Relaxed crystal structures

ScHfAsS2 (Fddd), relaxed in HSE06:
{"group": "Fddd", "origin": 2, "cell": {"a": 7.383, "b": 10.595, "c": 22.375}, "sites": [["Sc", "16g", 0.125, 0.125, 0.0433], ["Hf", "16g", 0.125, 0.125, 0.377], ["As", "16e", 0.3933, 0.125, 0.125], ["S", "32h", 0.1181, 0.3673, 0.2049]]}

Li3Sc6Pt4Sb7 (R3), relaxed in HSE06:
{"group": "R3", "cell": {"a": 11.784, "c": 10.868}, "sites": [["Sb", "3a", 0, 0, 0], ["Sb", "9b", 0.1331, 0.4231, -0.0086], ["Sb", "9b", 0.8613, 0.5756, 0.0007], ["Pt", "3a", 0, 0, 0.2458], ["Li", "9b", 0.2079, 0.5109, 0.2123], ["Pt", "9b", 0.8518, 0.5651, 0.2504], ["Sc", "9b", 0.1375, 0.4227, 0.493], ["Sc", "9b", 0.8525, 0.5753, 0.5032]]}

Sc2Te3 (R-3c), relaxed in HSE06:
{"group": "R-3c", "cell": {"a": 7.265, "c": 19.924}, "sites": [["Sc", "12c", 0, 0, 0.3402], ["Te", "18e", 0.3188, 0, 0.25]]}

Sc2SeS2 (C2/m), relaxed in HSE06:
{"group": "C2/m", "cell": {"a": 6.542, "b": 11.146, "c": 6.553, "beta": 111.47}, "sites": [["Sc", "2b", 0, 0.5, 0], ["Sc", "2c", 0, 0, 0.5], ["Sc", "4h", 0, 0.6707, 0.5], ["Se", "4i", 0.2461, 0, 0.2395], ["S", "8j", 0.2416, 0.3393, 0.2678]]}

Sc2S3 (C2/m), relaxed in HSE06:
{"group": "C2/m", "cell": {"a": 6.396, "b": 11.061, "c": 6.371, "beta": 109.52}, "sites": [["Sc", "2b", 0, 0.5, 0], ["Sc", "2c", 0, 0, 0.5], ["Sc", "4h", 0, 0.6669, 0.5], ["S", "4i", 0.2629, 0, 0.2559], ["S", "8j", 0.2487, 0.3382, 0.2603]]}
